Relaxed structures from a DFT study of gaseous GaMe(NMe2); name: (dimethylamido)(methyl)gallium

They can include metastable forms and fragments. An ion may have rearranged or come apart. Learned potentials proposed many of the starting structures.

The neutral form of GaMe(NMe2) (3 C, 1 Ga, 9 H and 1 N atoms, doublet), relaxed in ωB97X-D3(BJ):
14
pbc="F F F"
Ga -1.039 -1.065 -0.475
C -2.462 -0.46 0.785
H -2.089 -0.541 1.819
H -2.702 0.597 0.581
H -3.379 -1.058 0.689
C 0.791 0.953 0.491
N 0.558 -0.153 -0.416
C 1.701 -0.452 -1.252
H -0.101 1.149 1.107
H 1.635 0.748 1.179
H 1.032 1.887 -0.055
H 2.589 -0.725 -0.649
H 1.987 0.415 -1.881
H 1.478 -1.295 -1.924

The cation of GaMe(NMe2) (3 C, 1 Ga, 9 H and 1 N atoms, charge +1, singlet), relaxed in ωB97X-D3(BJ):
14
pbc="F F F"
Ga -0.981 -0.263 0.249
C -2.767 -0.753 0.693
H -2.807 -1.079 1.743
H -3.432 0.11 0.538
H -3.08 -1.581 0.038
C 1.384 1.259 0.521
N 0.659 0.182 -0.165
C 1.422 -0.493 -1.221
H 0.762 1.725 1.301
H 2.293 0.86 1
H 1.674 2.04 -0.2
H 2.333 -0.949 -0.801
H 1.712 0.23 -2.001
H 0.828 -1.289 -1.696

The anion of GaMe(NMe2) (3 C, 1 Ga, 9 H and 1 N atoms, charge -1, singlet), relaxed in ωB97X-D3(BJ):
14
pbc="F F F"
Ga 0.154 -1.682 0.707
C -0.442 -0.564 2.375
H -0.522 -1.222 3.26
H -1.429 -0.084 2.219
H 0.285 0.238 2.615
C -0.121 1.15 -0.414
N 0.185 -0.239 -0.609
C 0.55 -0.507 -1.972
H -0.4 1.348 0.632
H 0.738 1.821 -0.661
H -0.968 1.5 -1.055
H 1.448 0.071 -2.303
H -0.26 -0.252 -2.697
H 0.781 -1.579 -2.096
